Relaxed crystal structures

Bi3Sb (R3m), relaxed in r2SCAN+rVV10:
{"group": "R3m", "cell": {"a": 4.476, "c": 23.742}, "sites": [["Bi", "3a", 0, 0, 0], ["Bi", "3a", 0, 0, 0.2307], ["Bi", "3a", 0, 0, 0.4952], ["Sb", "3a", 0, 0, 0.7316]]}

SbAs (R3m), relaxed in r2SCAN+rVV10:
{"group": "R3m", "cell": {"a": 4.056, "c": 10.891}, "sites": [["As", "3a", 0, 0, 0], ["Sb", "3a", 0, 0, 0.461]]}

Si8SbAs (R3m), relaxed in r2SCAN+rVV10:
{"group": "R3m", "cell": {"a": 3.839, "c": 52.198}, "sites": [["As", "3a", 0, 0, 0], ["Si", "3a", 0, 0, 0.6863], ["Si", "3a", 0, 0, 0.7311], ["Si", "3a", 0, 0, 0.4127], ["Si", "3a", 0, 0, 0.4578], ["Si", "3a", 0, 0, 0.1396], ["Si", "3a", 0, 0, 0.1847], ["Si", "3a", 0, 0, 0.8663], ["Si", "3a", 0, 0, 0.911], ["Sb", "3a", 0, 0, 0.6019]]}

Si9Sb (R3m), relaxed in r2SCAN+rVV10:
{"group": "R3m", "cell": {"a": 3.868, "c": 100.235}, "sites": [["Sb", "3a", 0, 0, 0], ["Si", "3a", 0, 0, 0.3458], ["Si", "3a", 0, 0, 0.3693], ["Si", "3a", 0, 0, 0.0437], ["Si", "3a", 0, 0, 0.0671], ["Si", "3a", 0, 0, 0.7415], ["Si", "3a", 0, 0, 0.765], ["Si", "3a", 0, 0, 0.4394], ["Si", "3a", 0, 0, 0.4629], ["Si", "3a", 0, 0, 0.1373], ["Si", "3a", 0, 0, 0.1608], ["Si", "3a", 0, 0, 0.8352], ["Si", "3a", 0, 0, 0.8587], ["Si", "3a", 0, 0, 0.5331], ["Si", "3a", 0, 0, 0.5566], ["Si", "3a", 0, 0, 0.231], ["Si", "3a", 0, 0, 0.2545], ["Si", "3a", 0, 0, 0.9288], ["Si", "3a", 0, 0, 0.9521], ["Sb", "3a", 0, 0, 0.6312]]}

Si4Sb (R-3m), relaxed in r2SCAN+rVV10:
{"group": "R-3m", "cell": {"a": 3.896, "c": 52.993}, "sites": [["Si", "6c", 0, 0, 0.066], ["Si", "6c", 0, 0, 0.1101], ["Si", "6c", 0, 0, 0.3406], ["Si", "6c", 0, 0, 0.385], ["Sb", "6c", 0, 0, 0.1998]]}

Y3SbTe3 (R3m), relaxed in r2SCAN+rVV10:
{"group": "R3m", "cell": {"a": 4.377, "c": 41.978}, "sites": [["Te", "3a", 0, 0, 0], ["Y", "3a", 0, 0, 0.7044], ["Sb", "3a", 0, 0, 0.4179], ["Y", "3a", 0, 0, 0.1236], ["Te", "3a", 0, 0, 0.8367], ["Y", "3a", 0, 0, 0.5513], ["Te", "3a", 0, 0, 0.255]]}

CoHf2SbTe2 (R3m), relaxed in r2SCAN+rVV10:
{"group": "R3m", "cell": {"a": 4.187, "c": 30.025}, "sites": [["Te", "3a", 0, 0, 0], ["Hf", "3a", 0, 0, 0.3856], ["Sb", "3a", 0, 0, 0.7779], ["Co", "3a", 0, 0, 0.4698], ["Hf", "3a", 0, 0, 0.1726], ["Te", "3a", 0, 0, 0.5586]]}

Co3Hf3SbTe3 (R3m), relaxed in r2SCAN+rVV10:
{"group": "R3m", "cell": {"a": 4.192, "c": 41.572}, "sites": [["Te", "3a", 0, 0, 0], ["Co", "3a", 0, 0, 0.3615], ["Hf", "3a", 0, 0, 0.7103], ["Te", "3a", 0, 0, 0.4205], ["Co", "3a", 0, 0, 0.7759], ["Hf", "3a", 0, 0, 0.1312], ["Sb", "3a", 0, 0, 0.8398], ["Co", "3a", 0, 0, 0.1917], ["Hf", "3a", 0, 0, 0.5509], ["Te", "3a", 0, 0, 0.2555]]}

Co3Hf3SbTe3 (R3m), relaxed in r2SCAN+rVV10:
{"group": "R3m", "cell": {"a": 4.229, "c": 40.887}, "sites": [["Te", "3a", 0, 0, 0], ["Hf", "3a", 0, 0, 0.7045], ["Co", "3a", 0, 0, 0.0637], ["Te", "3a", 0, 0, 0.4173], ["Co", "3a", 0, 0, 0.7733], ["Hf", "3a", 0, 0, 0.1293], ["Sb", "3a", 0, 0, 0.8382], ["Co", "3a", 0, 0, 0.191], ["Hf", "3a", 0, 0, 0.5498], ["Te", "3a", 0, 0, 0.2551]]}

Co3Ti3SbTe3 (R3m), relaxed in r2SCAN+rVV10:
{"group": "R3m", "cell": {"a": 4.064, "c": 40.869}, "sites": [["Te", "3a", 0, 0, 0], ["Co", "3a", 0, 0, 0.3619], ["Ti", "3a", 0, 0, 0.7102], ["Te", "3a", 0, 0, 0.4209], ["Co", "3a", 0, 0, 0.7762], ["Ti", "3a", 0, 0, 0.1312], ["Sb", "3a", 0, 0, 0.8387], ["Co", "3a", 0, 0, 0.1907], ["Ti", "3a", 0, 0, 0.5496], ["Te", "3a", 0, 0, 0.2534]]}

Fe3Nb3SbTe3 (R3m), relaxed in r2SCAN+rVV10:
{"group": "R3m", "cell": {"a": 4.097, "c": 41.303}, "sites": [["Te", "3a", 0, 0, 0], ["Fe", "3a", 0, 0, 0.3628], ["Nb", "3a", 0, 0, 0.711], ["Te", "3a", 0, 0, 0.4217], ["Fe", "3a", 0, 0, 0.7781], ["Nb", "3a", 0, 0, 0.1321], ["Sb", "3a", 0, 0, 0.8405], ["Fe", "3a", 0, 0, 0.1938], ["Nb", "3a", 0, 0, 0.5509], ["Te", "3a", 0, 0, 0.2564]]}

Si9Sb (P-3m1), relaxed in r2SCAN+rVV10:
{"group": "P-3m1", "cell": {"a": 3.869, "c": 33.359}, "sites": [["Si", "2c", 0, 0, 0.0353], ["Si", "2d", "1/3", "2/3", 0.0585], ["Si", "2d", "1/3", "2/3", 0.1291], ["Si", "2d", "1/3", "2/3", 0.8477], ["Si", "2d", "1/3", "2/3", 0.7771], ["Si", "2c", 0, 0, 0.2461], ["Si", "2c", 0, 0, 0.3167], ["Si", "2d", "1/3", "2/3", 0.3398], ["Si", "2d", "1/3", "2/3", 0.4098], ["Sb", "2d", "1/3", "2/3", 0.5528]]}

Si9Sb (P2/m), relaxed in r2SCAN+rVV10:
{"group": "P2/m", "cell": {"a": 3.889, "b": 3.867, "c": 28.374, "beta": 94.01}, "sites": [["Si", "2m", 0.7621, 0, 0.0238], ["Si", "2n", 0.7865, 0.5, 0.0716], ["Si", "2n", 0.3108, 0.5, 0.1191], ["Si", "2m", 0.3353, 0, 0.1669], ["Si", "2m", 0.8595, 0, 0.2145], ["Si", "2n", 0.8816, 0.5, 0.2623], ["Si", "2n", 0.4059, 0.5, 0.3098], ["Si", "2m", 0.4511, 0, 0.3577], ["Si", "2m", 0.9754, 0, 0.4051], ["Sb", "2n", 0.7813, 0.5, 0.4568]]}
